Relaxed structures: amorphous Ti57Hf26Ta17 oxide

A learned potential made each cell by melting and quenching, and DFT then relaxed it at 0 K.

A cell of the glass, with its volume free (Hf8O67Ta6Ti18), relaxed in r2SCAN+rVV10:
99
Lattice="10.6054 0 0 0 10.6054 0 0 0 10.6054" pbc="T T T"
Ti 8.029 3.361 0.248
O 4.418 9.889 0.248
O 4.464 1.934 0.532
O 9.407 9.718 0.526
Ti 3.367 3.34 0.722
O 6.069 7.708 0.793
Ti 7.699 8.969 0.778
Ta 1.936 6.745 0.908
O 0.611 5.209 0.989
O 3.16 5.207 0.995
O 7.349 4.965 1.098
O 2.446 8.897 1.163
O 6.864 0.059 1.365
O 9.771 3.405 1.411
Ti 4.428 8.454 1.587
Hf 0.564 9.823 1.609
O 0.514 7.648 2.008
O 1.456 0.889 2.081
O 7.492 2.656 2.084
O 2.534 3.204 2.353
O 8.104 8.209 2.399
O 5 4.122 2.471
Ti 7.734 0.964 2.646
O 3.204 7.091 2.619
Ti 10.339 4.628 2.689
O 9.429 0.42 2.924
Hf 6.829 4.43 3.027
O 5.051 9.186 3.025
O 8.818 5.524 3.127
Hf 3.373 4.96 3.263
O 1.34 5.594 3.362
Ti 2.296 1.667 3.466
O 0.801 9.396 3.701
O 3.731 0.755 3.783
O 6.484 6.345 3.824
Ti 8.199 7.213 3.866
Ta 1.145 7.489 3.928
O 6.722 0.676 4.13
O 10.455 3.673 4.271
O 7.156 3.312 4.73
O 2.701 3.561 4.77
O 10.147 7.033 4.789
O 8.61 9.004 4.762
Hf 5.066 10.22 4.811
O 1.028 1.418 4.912
Hf 10.112 10.587 4.862
O 4.416 5.356 4.957
O 2.388 7.756 5.278
O 5.165 8.27 5.563
Ti 5.765 6.54 5.696
Ta 6.986 1.814 5.83
Ta 0.958 3.312 5.768
O 7.67 6.88 5.862
O 8.812 1.119 5.97
O 5.058 1.732 5.981
O 3.545 10.289 6.31
Ta 9.181 8.067 6.424
O 10.569 9.402 6.392
O 1.49 5.063 6.524
O 6.462 10.331 6.5
Ti 3.301 8.431 6.737
Hf 3.611 4.477 6.765
O 2.486 2.603 7.003
O 5.857 4.851 6.964
O 4.129 6.625 6.964
O 10.46 2.756 7.174
Ta 3.779 1.284 7.545
O 7.39 2.498 7.595
O 10.242 7.159 7.752
O 8.255 8.859 7.827
Ti 9.215 1.762 8.041
O 2.126 8.166 8.07
Ti 6.319 9.356 8.102
O 4.517 3.092 8.204
Ti 1.162 6.103 8.262
O 4.451 8.779 8.367
Ti 6.225 3.896 8.453
O 6.292 7.306 8.505
O 9.695 0.195 8.562
O 5.336 0.642 8.609
O 2.923 5.424 8.585
O 2.804 0.336 8.823
Ti 4.434 6.751 8.853
O 0.229 4.798 9.001
O 7.808 4.609 9.28
Hf 10.005 8.857 9.277
O 5.332 5.256 9.628
O 9.451 2.621 9.743
O 6.939 9.846 9.745
Ti 2.82 9.335 9.785
O 0.899 7.178 9.96
O 6.736 2.387 10.12
O 1.008 9.775 10.114
Hf 7.067 6.304 10.182
O 8.557 7.64 10.205
O 1.944 2.939 10.289
O 3.514 7.414 10.349
Ti 5.648 0.715 10.434
Ti 0.327 3.703 10.431

A cell of the glass, with its volume free (Hf8O69Ta6Ti19), relaxed in r2SCAN+rVV10:
102
Lattice="10.6279 0 0 0 10.6279 0 0 0 10.6279" pbc="T T T"
O 9.486 9.054 0.051
O 1.718 4.398 0.266
O 4.433 4.491 0.37
O 1.858 9.569 0.389
O 7.391 3.8 0.605
O 9.697 5.174 0.67
O 4.453 0.531 0.886
O 1.421 1.65 0.859
Ti 2.794 3.213 0.941
O 9.479 0.851 0.966
Hf 9.434 7.225 1.047
O 2.949 7.4 1.066
Ti 8.14 10.163 1.052
Ti 5.714 4.173 1.825
Ti 8.658 4.334 1.924
O 8.152 8.635 2.137
Ti 1.612 8.915 2.146
O 6.87 0.613 2.185
O 0.337 7.655 2.173
O 4.367 3.115 2.333
O 5.612 6.01 2.265
O 5.29 8.757 2.361
O 8.244 6.091 2.473
Ta 4.98 10.58 2.539
Ti 0.505 1.862 2.573
O 9.797 3.097 2.58
Ti 3.829 6.862 2.559
O 1.885 3.076 2.725
O 0.469 10.201 2.718
O 6.994 3.298 2.912
O 3.005 5.391 2.98
O 3.141 10.545 3.135
Hf 6.793 7.518 3.264
O 2.633 8.054 3.529
O 8.813 0.603 3.796
Ta 7.329 1.668 4.003
Ti 3.267 3.852 4.071
O 5.588 0.862 4.306
O 0.775 1.321 4.34
O 4.853 7.267 4.416
O 3.452 2.115 4.559
Hf 10.219 10.051 4.581
O 4.954 4.543 4.733
O 6.99 9.073 4.741
Ti 2.466 0.698 4.798
O 8.222 3.052 4.993
O 7.231 6.616 5.006
O 9.503 8.251 5.261
Hf 3.194 8.131 5.428
O 1.447 9.628 5.511
O 2.33 4.311 5.598
O 9.837 5.305 5.66
Ti 5.572 5.862 5.72
O 3.919 10.044 5.651
O 1.632 6.932 5.946
Ti 7.673 8.201 6.117
O 7.162 0.954 6.178
Ti 8.603 4.127 6.325
O 9.882 0.322 6.359
Ti 10.38 6.888 6.365
Ta 5.248 0.525 6.5
O 2.124 1.318 6.646
O 3.972 6.545 6.599
O 4.703 2.307 6.724
O 6.989 4.912 6.72
Ta 2.366 5.388 7.144
O 8.819 6.999 7.447
O 6.411 7.331 7.364
O 8.876 2.682 7.503
Hf 0.96 10.406 7.516
Ti 8.488 0.872 7.574
O 5.721 9.661 7.57
O 0.1 8.502 7.705
O 3.976 4.269 7.831
O 0.605 5.87 7.825
O 8.069 9.4 7.764
Ta 3.133 2.411 7.959
O 1.624 3.736 8.206
O 4.141 0.662 8.252
Ti 7.358 5.979 8.462
O 2.362 9.251 8.465
O 8.859 4.84 8.717
O 9.926 0.141 8.841
Ti 9.317 8.551 8.842
O 1.59 1.063 9.022
O 6.402 4.317 9.011
O 2.99 6.187 9.018
O 7.491 1.497 9.117
Ta 6.075 8.594 9.114
Ti 7.908 3.215 9.428
Ti 4.639 5.15 9.363
O 5.655 6.654 9.531
Hf 0.236 4.825 9.564
O 7.954 7.342 9.731
O 4.4 8.921 9.843
O 3.447 2.373 9.917
O 9.933 2.918 9.919
Hf 2.146 7.798 9.865
Hf 3.253 0.113 9.966
O 0.286 6.978 10.07
Ti 0.011 1.297 10.236
O 6.93 9.749 10.377

A cell of the glass, with its volume free (Hf9O66Ta4Ti19), relaxed in r2SCAN+rVV10:
98
Lattice="10.4034 0 0 0 10.4034 0 0 0 10.4034" pbc="T T T"
O 6.783 10.224 0.144
Ti 3.06 1.575 0.23
O 4.307 5.335 0.338
O 10.281 3.146 0.357
O 4.807 2.322 0.533
O 9.709 6.729 0.541
O 1.879 5.856 0.839
Ti 8.726 9.851 1.043
O 3.804 10.374 0.958
Ti 0.676 7.585 1.225
O 3.601 8.04 1.546
O 1.779 1.652 1.617
O 6.445 6.995 1.575
O 8.936 1.111 1.732
O 10.145 9.122 1.738
Hf 5.512 9.241 1.67
O 8.898 4.49 1.833
O 6.185 4.177 2.024
O 5.981 0.931 2.274
O 3.436 3.653 2.342
Hf 10.245 2.837 2.394
Ti 7.487 5.524 2.435
Ta 5.123 2.757 2.487
Ti 2.501 5.19 2.518
O 7.559 9.329 2.485
O 1.314 7.085 3.019
O 0.876 4.473 3.187
O 8.97 6.874 3.174
Ti 2.263 0.939 3.322
Ti 3.18 7.967 3.351
O 2.151 9.616 3.427
Hf 7.651 0.927 3.478
O 3.619 6.163 3.506
O 4.876 8.942 3.536
O 8.789 2.639 3.749
O 3.943 1.639 3.869
O 0.684 1.576 3.973
O 6.415 2.591 4.093
O 7.237 5.171 4.114
Ti 0.163 6.165 4.348
Ti 8.457 8.212 4.296
O 9.083 10.063 4.452
O 6.441 0.223 5.043
O 6.754 7.809 5.021
Hf 7.944 3.734 5.288
O 4.577 3.882 5.303
O 9.717 7.536 5.415
O 3.396 8.193 5.388
Ti 5.258 9.227 5.369
O 9.707 4.81 5.459
Ti 10.259 0.607 5.641
Hf 5.159 1.915 5.622
O 1.545 6.165 5.571
O 4.223 0.169 6.118
O 1.644 0.729 6.21
O 9.068 1.867 6.222
O 4.571 6.227 6.565
O 6.772 2.801 6.737
O 7.261 5.252 6.675
Ti 6.341 6.838 6.658
Ti 4.014 4.266 6.916
Ta 2.848 7.273 6.97
O 10.083 9.734 6.981
O 5.477 8.596 7.143
O 3.759 2.375 7.164
Hf 0.365 5.208 7.211
O 7.929 8.17 7.236
O 0.882 3.181 7.296
Ti 2.943 0.622 7.389
O 2.517 5.202 7.596
O 0.989 7.304 7.629
O 2.847 9.106 7.831
Ti 8.246 1.855 7.97
Ta 9.662 8.181 7.997
O 6.975 0.465 8.119
O 8.885 3.781 8.321
O 9.306 6.254 8.294
O 5.133 4.329 8.384
Ti 6.926 4.454 8.381
O 6.407 6.693 8.593
Hf 6.756 8.953 8.726
O 9.695 1.33 8.904
O 4.388 0.478 9.023
O 3.361 6.974 8.98
Ta 0.745 2.651 9.055
O 1.924 1.013 9.174
O 0.76 4.795 9.23
O 7 2.639 9.328
O 8.774 8.937 9.563
Ti 5.902 1.267 9.746
Ti 2.749 5.253 9.713
O 2.592 3.285 9.828
Hf 3.267 8.882 9.861
O 5.311 8.313 10.121
Hf 9.322 4.945 10.21
O 7.254 5.111 10.169
O 1.38 8.492 10.221
Ti 5.731 6.338 10.394

A cell of the glass, with its volume free (Hf9O69Ta6Ti18), relaxed in r2SCAN+rVV10:
102
Lattice="10.7025 0 0 0 10.7025 0 0 0 10.7025" pbc="T T T"
O 7.865 4.352 0.01
Hf 9.468 8.339 0.078
Ti 0.582 4.884 0.161
Ti 3.627 5.93 0.25
O 10.17 3.381 0.278
Hf 3.38 2.777 0.416
O 8.418 9.999 0.457
O 1.876 6.714 0.581
O 0.639 8.785 0.798
O 3.417 9.588 0.776
O 5.504 3.073 0.905
O 6.163 10.216 1
O 4.528 7.032 1.442
O 7.922 1.894 1.475
O 3.799 4.567 1.62
Ti 8.565 3.5 1.766
O 9.346 7.366 1.752
O 3.697 1.316 1.908
Ti 4.598 10.405 1.933
O 0.492 5.087 1.977
Ti 7.825 0.094 2.112
O 9.783 0.461 2.254
Hf 0.532 7.208 2.326
O 1.915 3.067 2.535
Ti 5.34 4.06 2.619
O 7.169 4.312 2.576
O 6.122 0.57 3.055
O 2.461 7.25 3.291
Ta 4.469 7.376 3.27
O 6.208 8.155 3.279
O 9.747 3.358 3.425
O 3.987 9.402 3.37
O 1.503 0.331 3.468
Ti 2.66 1.67 3.555
O 8.357 9.776 3.631
Ta 0.818 4.127 3.791
O 4.866 5.557 3.815
O 0.121 8.599 3.755
Ta 10.407 10.428 3.791
O 4.706 2.885 3.933
O 0.323 5.977 4.174
O 7.472 2.177 4.586
Ti 7.199 8.758 4.704
Ta 5.785 1.298 4.829
O 1.718 2.545 4.929
O 3.811 0.809 4.95
O 2.464 4.98 4.995
O 9.777 0.892 5.213
Hf 1.798 7.028 5.262
O 7.138 6.98 5.344
O 3.987 7.745 5.336
Ti 3.517 9.626 5.305
O 6.043 10.044 5.271
Ti 8.906 2.881 5.39
Ti 4.316 4.572 5.594
O 1.829 9.136 5.56
O 0.006 3.81 5.742
O 6.09 4.167 5.711
O 8.508 4.649 5.943
O 8.539 9.129 6.264
O 0.049 7.151 6.452
Ta 6.837 5.661 6.642
O 5.868 1.5 6.721
Ta 1.683 3.2 6.828
O 3.621 3.33 6.779
O 4.751 5.866 6.85
Ti 10.159 5.394 6.864
Hf 9.21 0.2 7.146
O 8.734 2.191 7.133
O 4.038 9.727 7.116
O 0.398 10.396 7.154
O 2.282 7.417 7.334
O 2.381 1.333 7.545
O 1.24 4.943 7.453
O 8.577 6.465 7.562
Ti 0.781 8.636 7.56
O 6.293 7.642 7.681
Hf 4.229 7.755 7.703
Hf 4.355 1.091 7.89
Ti 8.002 8.252 7.878
O 0.482 2.537 8.212
O 6.927 4.79 8.449
O 7.731 10.059 8.397
O 9.598 4.52 8.46
O 9.97 8.509 8.649
Ti 1.139 0.779 8.905
O 1.735 9.517 9.073
O 9.886 0.744 9.178
Hf 9.278 2.696 9.212
O 5.111 10.67 9.297
O 4.496 2.577 9.363
O 7.298 2.117 9.461
Ti 8.38 5.703 9.477
O 3.652 7.495 9.617
O 7.847 7.453 9.791
Ti 6.025 3.684 9.873
Hf 6.906 0.226 9.953
O 4.924 5.114 9.967
O 10.109 6.192 10.228
O 2.055 1.424 10.278
O 2.253 4.324 10.333
Ti 2.304 8.577 10.586

A cell of the glass, with its volume free (Hf8O67Ta6Ti18), relaxed in r2SCAN+rVV10:
99
Lattice="10.5227 0 0 0 10.5227 0 0 0 10.5227" pbc="T T T"
O 0.739 8.883 0.139
Ta 6.95 6.01 0.232
O 6.649 1.194 0.282
O 4.187 0.138 0.354
Ti 4.588 4.401 0.574
O 5.83 8.336 0.589
O 6.452 4.007 0.748
Ti 7.129 9.862 0.765
Ti 10.505 10.351 0.764
O 4.203 2.495 0.994
Ti 9.973 4.958 0.992
O 8.94 2.588 1.189
Hf 1.905 2.912 1.311
O 7.978 7.106 1.333
O 0.481 6.394 1.422
O 1.23 1.011 1.454
Hf 4.121 8.805 1.588
O 3.079 4.67 1.653
O 5.32 5.836 1.718
O 8.8 10.162 1.656
O 2.649 7.406 1.869
Ti 4.462 1.064 2.275
O 0.393 3.762 2.41
O 8.68 4.864 2.37
O 5.63 10.106 2.513
O 3.157 10.177 2.815
Ti 3.883 5.945 3.005
O 0.434 9.564 2.969
O 2.815 2.111 3.13
Ta 9.214 3.036 3.246
Ti 8.138 6.844 3.192
Hf 1.087 7.556 3.233
Ti 1.572 0.524 3.518
O 7.987 1.6 3.537
O 5.288 2.132 3.459
O 4.624 7.679 3.484
O 7.615 8.693 3.591
O 10.43 1.485 3.663
O 9.784 7.026 3.704
Hf 9.008 10.391 3.691
O 2.027 5.882 3.936
O 4.399 4.679 4.176
O 7.073 5.921 4.348
Ti 3.989 2.907 4.444
Hf 5.869 8.901 4.67
O 8.968 4 4.822
O 1.691 8.268 5.156
O 1.786 0.64 5.304
O 2.06 3.335 5.307
O 9.574 9.399 5.33
Ti 1.458 5.115 5.592
O 6.267 0.181 5.756
O 6.697 2.937 5.807
Ta 7.318 4.729 5.816
O 4.078 1.723 5.879
O 4.148 9.164 5.973
O 0.178 6.473 6.052
O 6.749 8.003 6.136
O 9.022 1.7 6.315
O 2.908 5.801 6.395
Ti 0.174 8.557 6.397
Ti 2.244 1.913 6.588
Ti 2.949 7.73 6.598
Ti 7.279 1.528 6.801
O 5.724 5.07 6.762
Ti 4.712 0.152 6.953
O 8.373 5.194 7.288
O 0.635 4.569 7.379
O 0.387 10.078 7.469
O 9.403 7.832 7.63
O 3.029 3.419 7.652
Ti 9.937 5.987 7.737
O 8.142 10.457 7.689
O 0.824 2.167 7.792
O 4.31 7.118 7.799
O 1.759 7.912 7.853
Hf 7.549 8.582 7.863
Ta 9.826 0.954 7.966
Hf 4.233 5.03 8.016
O 3.249 0.679 8.069
O 5.667 1.343 8.134
O 5.536 9.321 8.318
O 8.182 2.397 8.613
Ti 1.536 3.817 8.833
O 6.986 7.049 9.13
Ti 5.015 7.887 9.304
O 4.896 3.457 9.371
O 2.572 5.321 9.411
O 0.009 6.179 9.467
Ta 4.232 1.573 9.566
O 5.081 5.833 9.847
O 9.952 0.787 9.872
O 2.46 2.391 9.877
O 7.886 9.339 9.889
O 8.401 4.846 10.208
O 3.433 8.164 10.172
Hf 1.602 7.128 10.294
Ta 7.68 2.744 10.407
O 0.553 3.772 10.468

A cell of the glass, with its volume free (Hf8O69Ta6Ti19), relaxed in r2SCAN+rVV10:
102
Lattice="10.5869 0 0 0 10.5869 0 0 0 10.5869" pbc="T T T"
O 9.625 3.989 0.135
O 6.035 10.529 0.15
O 9.84 7.014 0.201
O 6.601 3.169 0.325
O 10.321 1.263 0.705
O 8.679 9.783 0.684
O 0.796 9.215 0.799
Ti 3.697 6.078 0.909
O 2.161 7.266 0.859
O 7.78 5.896 0.97
Ta 8.173 7.856 1.048
O 3.289 2.189 1.319
O 4.847 4.738 1.389
O 8.019 1.57 1.523
O 4.624 8.009 1.488
Ta 9.753 2.798 1.62
Ti 6.648 4.492 1.623
Ti 0.498 7.199 1.693
Hf 2.718 9.19 1.866
Hf 10.2 10.38 2.108
O 0.928 3.107 2.24
O 0.469 5.617 2.466
O 9.636 8.217 2.47
O 7.09 8.31 2.544
O 1.657 0.281 2.608
O 8.362 3.927 2.686
Ti 2.547 1.969 3.006
O 6.192 6.01 3.036
O 3.65 6.37 2.971
O 6.016 3.309 3.161
O 1.555 8.079 3.178
O 9.723 1.71 3.341
Ti 7.423 2.031 3.311
O 3.007 3.908 3.294
Ti 5.35 7.638 3.257
O 4.056 9.257 3.474
O 6.469 0.576 3.568
Ti 1.198 4.401 3.648
O 8.995 10.095 3.782
O 3.863 1.29 4.005
Hf 4.778 4.747 3.993
O 8.68 6.631 4.241
Ta 8.258 8.501 4.339
Ti 2.616 7.218 4.464
Ti 4.993 10.568 4.514
Ti 8.254 4.88 4.605
O 1.55 2.584 4.776
O 10.245 4.205 4.77
O 6.347 8.703 4.781
O 8.009 2.7 5.043
O 1.801 5.647 5
O 4.512 6.997 5.009
O 6.571 5.145 5.313
Hf 10.116 1.827 5.392
O 0.514 0.047 5.714
O 4.215 3.84 5.682
O 2.319 8.354 5.813
O 5.78 1.023 6.107
O 9.055 8.852 6.101
O 4.346 9.696 6.064
Ti 2.695 3.184 6.251
O 8.759 5.166 6.419
Hf 0.235 5.256 6.619
O 0.242 7.175 6.576
Ti 5.156 8.057 6.571
O 8.771 0.982 6.654
Ti 7.253 1.871 6.744
Ta 0.807 9.08 6.711
O 3.082 1.652 6.964
O 6.89 7.768 7.036
O 0.107 2.921 7.072
O 6.75 3.579 7.328
Hf 7.016 5.687 7.308
O 2.21 4.675 7.439
O 4.809 6.317 7.463
Hf 4.498 0.464 7.705
Ti 8.617 8.555 7.897
O 2.068 9.775 8.067
O 4.928 9.094 8.28
O 8.612 6.786 8.436
O 10.422 8.899 8.495
O 6.308 1.431 8.566
O 10.24 4.86 8.603
Ti 3.35 5.783 8.594
O 2.194 7.193 8.74
O 7.968 9.985 8.789
Ti 10.281 2.987 8.898
O 4.479 3.847 9.027
Ti 6.204 3.289 9.128
O 8.689 2.071 9.215
O 7.251 4.941 9.216
O 3.829 1.334 9.424
O 1.337 2.572 9.582
Ti 1.632 8.767 9.559
Ti 8.936 5.571 9.841
O 4.484 6.706 9.962
Ta 7.701 0.617 10.248
Ta 3.088 2.843 10.178
O 7.008 7.999 10.205
Hf 5.155 8.748 10.222
O 2.714 4.891 10.35
O 3.177 9.462 10.464
